Relaxed structures from a DFT study of Sc(C2H4)Cp2 adsorbed on Al/Sc-terminated Al3Sc(111)

They can include metastable forms and reference structures, such as a clean host or a free molecule. Learned potentials proposed many of the starting structures, and made any amorphous part.

A slab (Al84C12H14Sc29), relaxed in rev-vdW-DF2 with the first 56 atoms held:
139
Lattice="15.3199 0 0 -7.66 13.2674 0 0 0 27.5" pbc="T T F"
Sc 0 0 6
Al 7.66 0 6
Al 2.736 0.948 6
Al 10.396 0.948 6
Sc 5.471 1.895 6
Al 13.131 1.895 6
Al 0.547 2.843 6
Al 8.207 2.843 6
Al 3.283 3.791 6
Sc 10.943 3.791 6
Al -1.641 4.738 6
Al 6.019 4.738 6
Sc 1.094 5.686 6
Al 8.754 5.686 6
Al -3.83 6.634 6
Al 3.83 6.634 6
Al -1.094 7.581 6
Sc 6.566 7.581 6
Al 1.641 8.529 6
Al 9.301 8.529 6
Sc -3.283 9.477 6
Al 4.377 9.477 6
Al -0.547 10.424 6
Al 7.113 10.424 6
Al -5.471 11.372 6
Sc 2.189 11.372 6
Al -2.736 12.32 6
Al 4.924 12.32 6
Al 6.019 0.316 8.364
Al 13.678 0.316 8.364
Al 1.094 1.264 8.364
Sc 8.754 1.264 8.364
Al 3.83 2.211 8.364
Al 11.49 2.211 8.364
Sc -1.094 3.159 8.364
Al 6.566 3.159 8.364
Al 1.641 4.107 8.364
Al 9.301 4.107 8.364
Sc 4.377 5.054 8.364
Al 12.037 5.054 8.364
Al -0.547 6.002 8.364
Al 7.113 6.002 8.364
Al 2.189 6.95 8.364
Sc 9.848 6.95 8.364
Al -2.736 7.897 8.364
Al 4.924 7.897 8.364
Sc 0 8.845 8.364
Al 7.66 8.845 8.364
Al -4.924 9.793 8.364
Al 2.736 9.793 8.364
Al -2.189 10.74 8.364
Sc 5.471 10.74 8.364
Al 0.547 11.688 8.364
Al 8.207 11.688 8.364
Sc -4.377 12.636 8.364
Al 3.283 12.636 8.364
Sc 12.042 0.629 10.728
Sc 2.191 2.53 10.734
Al 4.906 3.484 10.739
Sc 7.652 4.432 10.748
Al 10.407 5.388 10.746
Sc -2.183 6.319 10.719
Sc 3.266 8.228 10.693
Sc 8.759 10.113 10.72
Sc -1.094 12.012 10.729
Al 4.354 0.604 10.775
Al -0.552 1.603 10.778
Al 7.146 1.581 10.777
Al 9.829 2.5 10.784
Al 12.622 3.467 10.775
Al -0.02 4.399 10.775
Al 2.754 5.37 10.767
Al 5.447 6.306 10.83
Al 0.527 7.297 10.77
Al 8.219 7.276 10.789
Al -4.4 8.182 10.785
Al -1.611 9.161 10.78
Al 6.014 9.158 10.815
Al 1.065 10.091 10.782
Al -3.835 11.085 10.775
Al 3.868 11.053 10.782
Al 6.544 11.971 10.786
Al -5.985 12.948 10.78
Al 1.634 12.984 10.78
Sc 5.471 1.899 13.048
Sc 10.966 3.785 13.063
Sc 1.073 5.684 13.061
Al 8.913 5.709 13.082
Al 3.732 6.634 13.125
Sc -3.274 9.485 13.069
Sc 2.189 11.376 13.068
Sc -7.655 13.263 13.069
Al 3.309 3.817 13.243
Al 5.977 4.719 13.233
Al 9.344 8.518 13.207
Al 4.371 9.505 13.202
Al 7.093 10.438 13.235
Al 7.675 0.023 13.268
Al 2.742 0.929 13.267
Al 10.378 0.956 13.269
Al 13.155 1.91 13.26
Al 0.536 2.842 13.265
Al 8.206 2.829 13.253
Al -1.632 4.716 13.255
Al -3.805 6.645 13.268
Sc 6.558 7.5 13.291
Al -1.079 7.609 13.26
Al 1.615 8.541 13.26
Al -0.542 10.415 13.265
Al -5.457 11.391 13.262
Al -2.753 12.333 13.269
Al 4.934 12.3 13.263
C 6.403 5.813 15.147
H 7.281 5.188 15.398
H 5.471 5.322 15.495
H 7.501 7.719 15.544
H 5.65 7.883 15.539
C 6.524 7.22 15.637
H 9.354 6.086 16.328
H 3.587 7.013 16.472
H 3.821 4.379 16.984
C 8.914 5.956 17.317
H 8.543 3.751 17.406
C 3.978 6.575 17.39
Sc 6.427 6.1 17.631
C 4.109 5.188 17.656
C 8.483 4.728 17.884
H 8.884 8.042 18.116
C 8.669 6.985 18.259
C 4.435 7.284 18.529
H 4.468 8.367 18.634
C 4.651 5.039 18.96
C 7.976 4.998 19.181
C 8.09 6.396 19.413
H 4.854 4.097 19.465
C 4.843 6.338 19.503
H 7.583 4.265 19.881
H 7.804 6.919 20.321
H 5.23 6.564 20.493

A slab (Al84C12H14Sc29), relaxed in rev-vdW-DF2 with the first 56 atoms held:
139
Lattice="15.3199 0 0 -7.66 13.2674 0 0 0 27.5" pbc="T T F"
Sc 0 0 6
Al 7.66 0 6
Al 2.736 0.948 6
Al 10.396 0.948 6
Sc 5.471 1.895 6
Al 13.131 1.895 6
Al 0.547 2.843 6
Al 8.207 2.843 6
Al 3.283 3.791 6
Sc 10.943 3.791 6
Al -1.641 4.738 6
Al 6.019 4.738 6
Sc 1.094 5.686 6
Al 8.754 5.686 6
Al -3.83 6.634 6
Al 3.83 6.634 6
Al -1.094 7.581 6
Sc 6.566 7.581 6
Al 1.641 8.529 6
Al 9.301 8.529 6
Sc -3.283 9.477 6
Al 4.377 9.477 6
Al -0.547 10.424 6
Al 7.113 10.424 6
Al -5.471 11.372 6
Sc 2.189 11.372 6
Al -2.736 12.32 6
Al 4.924 12.32 6
Al 6.019 0.316 8.364
Al 13.678 0.316 8.364
Al 1.094 1.264 8.364
Sc 8.754 1.264 8.364
Al 3.83 2.211 8.364
Al 11.49 2.211 8.364
Sc -1.094 3.159 8.364
Al 6.566 3.159 8.364
Al 1.641 4.107 8.364
Al 9.301 4.107 8.364
Sc 4.377 5.054 8.364
Al 12.037 5.054 8.364
Al -0.547 6.002 8.364
Al 7.113 6.002 8.364
Al 2.189 6.95 8.364
Sc 9.848 6.95 8.364
Al -2.736 7.897 8.364
Al 4.924 7.897 8.364
Sc 0 8.845 8.364
Al 7.66 8.845 8.364
Al -4.924 9.793 8.364
Al 2.736 9.793 8.364
Al -2.189 10.74 8.364
Sc 5.471 10.74 8.364
Al 0.547 11.688 8.364
Al 8.207 11.688 8.364
Sc -4.377 12.636 8.364
Al 3.283 12.636 8.364
Sc 12.04 0.637 10.724
Al -0.012 4.423 10.744
Sc 7.658 4.425 10.722
Sc -2.186 6.329 10.724
Sc 3.285 8.219 10.73
Sc 8.749 10.096 10.695
Al -3.832 11.053 10.722
Al 4.374 0.605 10.806
Al -0.549 1.594 10.774
Al 7.14 1.576 10.78
Sc 2.199 2.493 10.809
Al 9.831 2.507 10.77
Al 4.918 3.47 10.779
Al 12.631 3.478 10.782
Al 2.777 5.364 10.777
Al 10.391 5.397 10.769
Al 5.445 6.297 10.775
Al 0.542 7.301 10.767
Al 8.245 7.256 10.779
Al -4.398 8.178 10.763
Al -1.601 9.162 10.761
Al 6.005 9.193 10.778
Al 1.077 10.096 10.779
Al 3.871 11.058 10.784
Sc -1.108 12.011 10.754
Al 6.557 11.993 10.793
Al -5.995 12.939 10.787
Al 1.631 12.986 10.778
Sc -3.26 9.47 13.023
Al -5.397 11.319 13.043
Al 0.436 2.988 13.088
Sc 10.947 3.806 13.06
Sc 1.091 5.725 13.056
Sc 6.572 7.599 13.062
Sc 2.199 11.385 13.07
Sc 0.054 0.03 13.17
Sc 5.49 1.911 13.163
Al 13.118 1.942 13.223
Al 8.266 2.825 13.178
Al 3.3 3.868 13.207
Al 6 4.806 13.175
Al -0.529 10.414 13.239
Al 7.093 10.423 13.214
Al 7.712 0.024 13.253
Al 10.396 0.959 13.27
Al -1.658 4.764 13.278
Al 8.767 5.711 13.264
Al 3.836 6.641 13.288
Al 11.472 6.653 13.264
Al -1.079 7.616 13.261
Al 9.316 8.518 13.259
Al 1.624 8.555 13.259
Al 4.394 9.51 13.263
Al 4.935 12.302 13.263
Al -2.755 12.361 13.295
Al 2.766 0.918 13.642
H 6.223 2.877 14.988
C 1.171 0.531 15.096
H 0.154 1.011 15.18
H -6.566 12.739 15.406
H 2.148 2.354 15.689
H -2.389 10.622 15.707
C 2.277 1.264 15.781
H -5.068 11.023 15.797
C 5.827 2.37 15.89
Sc 4.432 0.383 16.341
H 3.983 3.558 16.315
H 7.54 1.028 16.433
C -2.94 11.159 16.478
C -4.345 11.376 16.53
C 6.617 1.524 16.727
C 4.736 2.852 16.66
H 2.361 1.043 16.874
C -2.368 11.72 17.645
C -4.636 12.056 17.735
C 4.813 2.261 17.941
H -1.311 11.711 17.901
C 5.993 1.466 17.986
H -5.627 12.349 18.078
C -3.418 12.278 18.421
H 6.342 0.897 18.843
H 4.115 2.415 18.761
H -3.313 12.772 19.384

A slab (Al84C12H14Sc29), relaxed in rev-vdW-DF2 with the first 56 atoms held:
139
Lattice="15.3199 0 0 -7.66 13.2674 0 0 0 27.5" pbc="T T F"
Sc 0 0 6
Al 7.66 0 6
Al 2.736 0.948 6
Al 10.396 0.948 6
Sc 5.471 1.895 6
Al 13.131 1.895 6
Al 0.547 2.843 6
Al 8.207 2.843 6
Al 3.283 3.791 6
Sc 10.943 3.791 6
Al -1.641 4.738 6
Al 6.019 4.738 6
Sc 1.094 5.686 6
Al 8.754 5.686 6
Al -3.83 6.634 6
Al 3.83 6.634 6
Al -1.094 7.581 6
Sc 6.566 7.581 6
Al 1.641 8.529 6
Al 9.301 8.529 6
Sc -3.283 9.477 6
Al 4.377 9.477 6
Al -0.547 10.424 6
Al 7.113 10.424 6
Al -5.471 11.372 6
Sc 2.189 11.372 6
Al -2.736 12.32 6
Al 4.924 12.32 6
Al 6.019 0.316 8.364
Al 13.678 0.316 8.364
Al 1.094 1.264 8.364
Sc 8.754 1.264 8.364
Al 3.83 2.211 8.364
Al 11.49 2.211 8.364
Sc -1.094 3.159 8.364
Al 6.566 3.159 8.364
Al 1.641 4.107 8.364
Al 9.301 4.107 8.364
Sc 4.377 5.054 8.364
Al 12.037 5.054 8.364
Al -0.547 6.002 8.364
Al 7.113 6.002 8.364
Al 2.189 6.95 8.364
Sc 9.848 6.95 8.364
Al -2.736 7.897 8.364
Al 4.924 7.897 8.364
Sc 0 8.845 8.364
Al 7.66 8.845 8.364
Al -4.924 9.793 8.364
Al 2.736 9.793 8.364
Al -2.189 10.74 8.364
Sc 5.471 10.74 8.364
Al 0.547 11.688 8.364
Al 8.207 11.688 8.364
Sc -4.377 12.636 8.364
Al 3.283 12.636 8.364
Al -0.537 1.603 10.744
Sc 2.186 2.533 10.734
Sc 7.652 4.426 10.712
Sc -2.188 6.343 10.711
Sc 3.289 8.219 10.725
Sc 8.753 10.112 10.721
Sc -1.097 12.005 10.722
Al 1.628 12.966 10.747
Al 4.358 0.611 10.78
Sc 12.047 0.642 10.754
Al 7.157 1.57 10.784
Al 9.848 2.537 10.813
Al 4.911 3.502 10.775
Al -0.013 4.415 10.757
Al 2.775 5.371 10.77
Al 5.449 6.3 10.772
Al 0.551 7.302 10.756
Al 8.239 7.262 10.757
Al -4.409 8.183 10.796
Al -1.617 9.169 10.766
Al 6.008 9.198 10.773
Al 1.074 10.085 10.774
Al -3.839 11.084 10.778
Al 3.868 11.051 10.778
Al 6.55 11.989 10.769
Al -5.975 12.945 10.773
Al 12.603 3.476 10.872
Al 10.413 5.369 10.851
Sc 0.008 0.001 13.043
Sc 1.117 5.7 13.048
Al 10.265 0.864 13.085
Sc 5.463 1.896 13.069
Al -1.573 4.786 13.104
Sc 6.571 7.586 13.051
Sc -3.279 9.479 13.071
Sc 2.181 11.355 13.06
Al 0.517 2.847 13.233
Al 8.173 2.798 13.18
Al 5.999 4.749 13.247
Al 8.77 5.737 13.15
Al -1.057 7.629 13.163
Al 9.31 8.521 13.21
Al 4.946 12.295 13.229
Al 7.642 -0.001 13.266
Al 2.742 0.93 13.258
Al 13.175 1.905 13.301
Al 3.293 3.813 13.266
Al -3.834 6.642 13.342
Al 3.842 6.624 13.262
Al 1.63 8.536 13.261
Al 4.401 9.5 13.27
Al -0.544 10.41 13.264
Al 7.105 10.431 13.26
Al -5.461 11.392 13.268
Al -2.761 12.324 13.266
Sc 11.004 3.744 13.435
C 12.234 2.338 15.167
H 11.999 1.283 15.412
H 10.148 2.889 15.392
H 13.197 2.585 15.645
H 8.177 4.95 15.63
C 11.162 3.294 15.65
H -1.12 4.545 15.818
H -1.523 7.208 15.776
H 8.895 7.547 15.918
C 8.707 5.385 16.476
C -1.612 5.127 16.595
Sc 11.223 5.491 16.574
C -1.819 6.528 16.573
C 9.066 6.749 16.64
H 11.143 3.3 16.768
C 9.086 4.689 17.65
H 8.927 3.629 17.84
C -2.106 4.632 17.83
C -2.445 6.902 17.788
C 9.667 6.892 17.914
H -2.717 7.913 18.08
H 13.24 3.594 18.158
H 10.04 7.819 18.342
C 9.676 5.617 18.539
C -2.607 5.729 18.57
H 10.039 5.394 19.538
H -3.024 5.683 19.572

A slab (Al84C12H14Sc29), relaxed in rev-vdW-DF2 with the first 56 atoms held:
139
Lattice="15.3199 0 0 -7.66 13.2674 0 0 0 27.5" pbc="T T F"
Sc 0 0 6
Al 7.66 0 6
Al 2.736 0.948 6
Al 10.396 0.948 6
Sc 5.471 1.895 6
Al 13.131 1.895 6
Al 0.547 2.843 6
Al 8.207 2.843 6
Al 3.283 3.791 6
Sc 10.943 3.791 6
Al -1.641 4.738 6
Al 6.019 4.738 6
Sc 1.094 5.686 6
Al 8.754 5.686 6
Al -3.83 6.634 6
Al 3.83 6.634 6
Al -1.094 7.581 6
Sc 6.566 7.581 6
Al 1.641 8.529 6
Al 9.301 8.529 6
Sc -3.283 9.477 6
Al 4.377 9.477 6
Al -0.547 10.424 6
Al 7.113 10.424 6
Al -5.471 11.372 6
Sc 2.189 11.372 6
Al -2.736 12.32 6
Al 4.924 12.32 6
Al 6.019 0.316 8.364
Al 13.678 0.316 8.364
Al 1.094 1.264 8.364
Sc 8.754 1.264 8.364
Al 3.83 2.211 8.364
Al 11.49 2.211 8.364
Sc -1.094 3.159 8.364
Al 6.566 3.159 8.364
Al 1.641 4.107 8.364
Al 9.301 4.107 8.364
Sc 4.377 5.054 8.364
Al 12.037 5.054 8.364
Al -0.547 6.002 8.364
Al 7.113 6.002 8.364
Al 2.189 6.95 8.364
Sc 9.848 6.95 8.364
Al -2.736 7.897 8.364
Al 4.924 7.897 8.364
Sc 0 8.845 8.364
Al 7.66 8.845 8.364
Al -4.924 9.793 8.364
Al 2.736 9.793 8.364
Al -2.189 10.74 8.364
Sc 5.471 10.74 8.364
Al 0.547 11.688 8.364
Al 8.207 11.688 8.364
Sc -4.377 12.636 8.364
Al 3.283 12.636 8.364
Sc 12.038 0.639 10.738
Al -0.538 1.597 10.732
Sc 2.186 2.531 10.749
Sc 7.651 4.429 10.721
Sc -2.191 6.336 10.697
Sc 3.291 8.223 10.722
Sc 8.752 10.112 10.729
Sc -1.096 12.005 10.724
Al 1.624 12.957 10.733
Al 4.363 0.615 10.778
Al 7.157 1.575 10.79
Al 9.84 2.541 10.805
Al 4.912 3.506 10.78
Al 12.611 3.466 10.826
Al 0.013 4.419 10.762
Al 2.774 5.373 10.804
Al 10.394 5.367 10.822
Al 5.451 6.303 10.783
Al 0.555 7.286 10.774
Al 8.252 7.257 10.794
Al -4.41 8.194 10.776
Al -1.61 9.167 10.768
Al 6.011 9.193 10.778
Al 1.072 10.083 10.771
Al -3.84 11.088 10.775
Al 3.871 11.051 10.777
Al 6.548 11.987 10.766
Al -5.977 12.944 10.764
Sc 0.012 0.006 13.033
Al -1.528 4.773 13.031
Al 10.254 0.868 13.057
Sc 5.47 1.905 13.072
Sc 6.567 7.588 13.072
Sc -3.289 9.491 13.061
Sc 2.177 11.363 13.052
Al 2.758 0.919 13.215
Al 13.179 1.896 13.218
Al 8.204 2.837 13.247
Sc 1.101 5.693 13.152
Al 11.447 6.691 13.18
Al -1.096 7.648 13.156
Al 1.623 8.56 13.218
Al 4.941 12.307 13.225
Al 7.642 0.013 13.268
Al 0.53 2.861 13.258
Sc 11.03 3.749 13.299
Al 3.301 3.81 13.304
Al 6.002 4.754 13.266
Al 8.762 5.708 13.279
Al 3.842 6.629 13.265
Al 9.299 8.519 13.264
Al 4.394 9.504 13.269
Al -0.545 10.413 13.272
Al 7.096 10.443 13.269
Al -5.465 11.398 13.276
Al -2.757 12.33 13.27
H 10.981 2.426 14.997
C 12.124 2.502 14.969
H 12.568 4.658 15.105
H 1.009 6.614 15.192
H 12.375 1.55 15.471
H 14.686 0.538 15.553
C 12.675 3.709 15.7
H -1.622 6.645 15.845
H 1.901 1.427 16.028
C 0.536 6.057 16.019
Sc -0.353 3.715 16.326
C -0.298 1.16 16.386
C -0.817 6.204 16.43
C 1.025 1.611 16.647
H 12.123 3.912 16.642
H 2.332 5.269 17.098
C 1.265 5.481 17.097
C 14.191 1.587 17.447
H 13.127 1.39 17.551
C -0.925 5.701 17.745
C 1.009 2.306 17.877
C 0.363 5.279 18.163
H -1.838 5.656 18.336
C -0.324 2.301 18.369
H 1.87 2.764 18.355
H 0.612 4.859 19.134
H -0.669 2.741 19.301
